Relaxed structures: Im-3m Nb(110) on Pnma SrTa2O6(100)

11 cells of Nb(110) on 2 of SrTa2O6(100), with [1-13] along [001]; the film is strained by +2.7% and −1.3% in the plane and −0.8% along its normal. The learned potential PET-MAD placed the film on the substrate, for up to three pairs of terminations. DFT then relaxed up to 6 Å on each side of the interface, with the rest of the substrate held and the rest of the film rigid, and the same atoms of each slab alone.

The interface (Nb55O96Sr16Ta32), relaxed in r2SCAN+rVV10:
199
Lattice="5.6083 0 0 0 15.2439 0 0 0 46.08" pbc="T T F"
O 3.246 0.171 6.887
O 3.256 3.652 6.891
O 3.246 7.793 6.887
O 3.256 11.274 6.891
Sr 4.843 1.908 7.28
Sr 4.843 9.53 7.28
O 1.987 5.719 8.334
O 1.987 13.341 8.334
Ta 2.438 3.85 8.48
Ta 2.435 7.589 8.479
Ta 2.438 11.472 8.48
Ta 2.435 15.211 8.479
O 2.75 1.909 8.844
O 2.75 9.531 8.844
O 0.524 0.361 8.86
O 0.526 3.454 8.859
O 0.524 7.983 8.86
O 0.526 11.076 8.859
O 3.594 4.256 9.953
O 3.592 7.184 9.952
O 3.594 11.878 9.953
O 3.592 14.806 9.952
Ta 5.375 0.01 10.617
Ta 5.375 3.795 10.617
O 0.252 5.718 10.61
Ta 5.375 7.631 10.617
Ta 5.375 11.416 10.617
O 0.252 13.34 10.61
O 4.867 1.907 10.788
O 4.867 9.529 10.788
Sr 2.585 5.718 11.817
Sr 2.585 13.34 11.817
O 1.221 0.266 11.916
O 1.223 3.549 11.915
O 1.221 7.888 11.916
O 1.223 11.17 11.915
O 4.384 4.075 12.453
O 4.384 7.357 12.453
O 4.384 11.697 12.453
O 4.384 14.98 12.453
Sr 3.018 1.905 12.622
Sr 3.018 9.527 12.622
O 0.789 5.716 13.616
O 0.789 13.338 13.616
O 5.426 1.905 13.803
Ta 0.212 3.841 13.755
Ta 0.212 7.592 13.755
O 5.426 9.527 13.803
Ta 0.212 11.463 13.755
Ta 0.212 15.214 13.755
O 2.023 0.383 14.528
O 2.023 3.428 14.528
O 2.023 8.005 14.528
O 2.023 11.05 14.528
O 4.827 4.194 15.348
O 4.827 7.239 15.348
O 4.827 11.816 15.348
O 4.827 14.861 15.348
Ta 3.016 0.03 16.121
Ta 3.016 3.781 16.121
O 2.621 5.716 16.073
Ta 3.016 7.652 16.121
Ta 3.016 11.403 16.121
O 2.621 13.338 16.073
O 3.594 1.905 16.26
O 3.594 9.527 16.26
Sr 0.214 5.716 17.254
Sr 0.214 13.338 17.254
O 1.58 0.264 17.424
O 1.58 3.547 17.424
O 1.58 7.886 17.424
O 1.58 11.169 17.424
O 4.028 4.075 17.955
O 4.028 7.357 17.955
O 4.028 11.697 17.955
O 4.028 14.98 17.955
Sr 5.394 1.905 18.124
Sr 5.394 9.527 18.124
O 2.015 5.716 19.118
O 2.015 13.338 19.118
O 2.987 1.905 19.306
Ta 2.592 3.841 19.257
Ta 2.592 7.592 19.257
O 2.987 9.527 19.306
Ta 2.592 11.463 19.257
Ta 2.592 15.214 19.257
O 0.781 0.383 20.03
O 0.781 3.428 20.03
O 0.781 8.005 20.03
O 0.781 11.05 20.03
O 3.586 4.194 20.85
O 3.586 7.239 20.85
O 3.586 11.816 20.85
O 3.586 14.861 20.85
Ta 5.396 0.03 21.623
Ta 5.396 3.781 21.623
O 0.183 5.716 21.575
Ta 5.396 7.652 21.623
Ta 5.396 11.403 21.623
O 0.183 13.338 21.575
O 4.819 1.905 21.762
O 4.819 9.527 21.762
Sr 2.59 5.716 22.756
Sr 2.59 13.338 22.756
O 1.224 0.264 22.926
O 1.224 3.547 22.926
O 1.224 7.886 22.926
O 1.224 11.169 22.926
O 4.359 4.085 23.428
O 4.351 7.353 23.409
O 4.375 11.71 23.446
O 4.394 14.959 23.425
Sr 3.032 9.518 23.618
Sr 3.03 1.864 23.673
O 5.43 1.916 24.697
Ta 0.196 3.79 24.72
Ta 0.196 7.651 24.719
O 5.401 9.528 24.659
Ta 0.216 11.418 24.718
Ta 0.227 0.017 24.77
O 0.681 5.723 24.751
O 0.72 13.315 24.829
O 1.973 0.395 25.611
O 1.972 10.952 25.639
O 1.878 3.525 25.786
O 1.812 7.965 25.821
O 4.591 7.475 26.219
O 4.638 15.11 26.249
O 4.63 3.977 26.264
O 4.739 11.507 26.316
Ta 3.023 11.325 27.218
O 2.789 13.283 27.188
Sr 0.313 5.76 27.324
Ta 2.942 0 27.365
Ta 3.042 3.695 27.357
Ta 3.028 7.682 27.361
Sr 0.232 13.348 27.449
O 2.808 5.737 27.457
O 3.493 1.878 27.943
O 3.533 9.526 27.993
O 1.208 0.318 28.192
O 1.373 3.818 28.578
O 1.399 7.95 28.66
O 1.651 11.166 28.655
Nb 4.667 1.078 29.845
Nb 2.947 5.317 29.828
Nb 2.353 2.556 30.021
Nb 5.398 4.016 30.028
Nb 3.23 8.177 30.043
Nb 0.558 9.55 29.983
Nb 3.465 10.905 30.046
Nb 0.202 6.877 30.149
Nb 3.962 13.699 30.128
Nb 1.582 15.021 30.146
Nb 0.898 12.273 30.321
Nb 0.65 1.904 32.295
Nb 3.743 3.279 32.325
Nb 1.216 4.681 32.322
Nb 4.218 6.029 32.34
Nb 3.173 0.562 32.377
Nb 1.648 7.418 32.376
Nb 4.702 8.814 32.365
Nb 2.075 10.197 32.362
Nb 5.112 11.59 32.414
Nb 2.604 13.014 32.422
Nb 0.028 14.389 32.414
Nb 4.691 1.21 34.667
Nb 2.142 2.596 34.667
Nb 5.201 3.982 34.667
Nb 2.652 5.367 34.667
Nb 0.103 6.753 34.667
Nb 3.162 8.139 34.667
Nb 0.613 9.525 34.667
Nb 3.672 10.911 34.667
Nb 1.123 12.296 34.667
Nb 4.182 13.682 34.667
Nb 1.632 15.068 34.667
Nb 3.159 0.518 36.999
Nb 0.609 1.904 36.999
Nb 3.668 3.29 36.999
Nb 1.119 4.676 36.999
Nb 4.178 6.062 36.999
Nb 1.629 7.447 36.999
Nb 4.688 8.833 36.999
Nb 2.139 10.219 36.999
Nb 5.198 11.605 36.999
Nb 2.649 12.991 36.999
Nb 0.1 14.377 36.999
Nb 4.682 1.209 39.209
Nb 2.133 2.595 39.209
Nb 5.192 3.981 39.209
Nb 2.643 5.367 39.209
Nb 0.093 6.753 39.209
Nb 3.152 8.138 39.209
Nb 0.603 9.524 39.209
Nb 3.662 10.91 39.209
Nb 1.113 12.296 39.209
Nb 4.172 13.681 39.209
Nb 1.623 15.067 39.209

The strained slab of Im-3m Nb(110) alone (Nb55), relaxed in r2SCAN+rVV10:
55
Lattice="5.6083 0 0 0 15.2439 0 0 0 22.4" pbc="T T F"
Nb 4.669 1.25 6.657
Nb 2.121 2.634 6.657
Nb 5.179 4.021 6.657
Nb 2.631 5.407 6.658
Nb 0.082 6.794 6.657
Nb 3.141 8.18 6.657
Nb 0.592 9.564 6.657
Nb 3.65 10.949 6.657
Nb 1.101 12.336 6.658
Nb 4.16 13.722 6.657
Nb 1.611 15.109 6.657
Nb 3.143 0.559 8.887
Nb 0.594 1.944 8.886
Nb 3.653 3.33 8.886
Nb 1.104 4.716 8.886
Nb 4.163 6.102 8.886
Nb 1.614 7.488 8.886
Nb 4.673 8.874 8.886
Nb 2.124 10.259 8.887
Nb 5.183 11.645 8.886
Nb 2.633 13.031 8.886
Nb 0.084 14.417 8.886
Nb 4.676 1.254 11.201
Nb 2.126 2.64 11.201
Nb 5.185 4.026 11.201
Nb 2.636 5.411 11.201
Nb 0.087 6.797 11.201
Nb 3.146 8.183 11.201
Nb 0.597 9.569 11.201
Nb 3.656 10.955 11.201
Nb 1.107 12.34 11.201
Nb 4.166 13.726 11.201
Nb 1.617 15.112 11.201
Nb 3.143 0.563 13.533
Nb 0.593 1.948 13.533
Nb 3.652 3.334 13.533
Nb 1.103 4.72 13.533
Nb 4.162 6.106 13.533
Nb 1.613 7.492 13.533
Nb 4.672 8.877 13.533
Nb 2.123 10.263 13.533
Nb 5.182 11.649 13.533
Nb 2.633 13.035 13.533
Nb 0.084 14.421 13.533
Nb 4.666 1.253 15.743
Nb 2.117 2.639 15.743
Nb 5.176 4.025 15.743
Nb 2.627 5.411 15.743
Nb 0.077 6.797 15.743
Nb 3.137 8.182 15.743
Nb 0.587 9.568 15.743
Nb 3.646 10.954 15.743
Nb 1.097 12.34 15.743
Nb 4.156 13.726 15.743
Nb 1.607 15.111 15.743
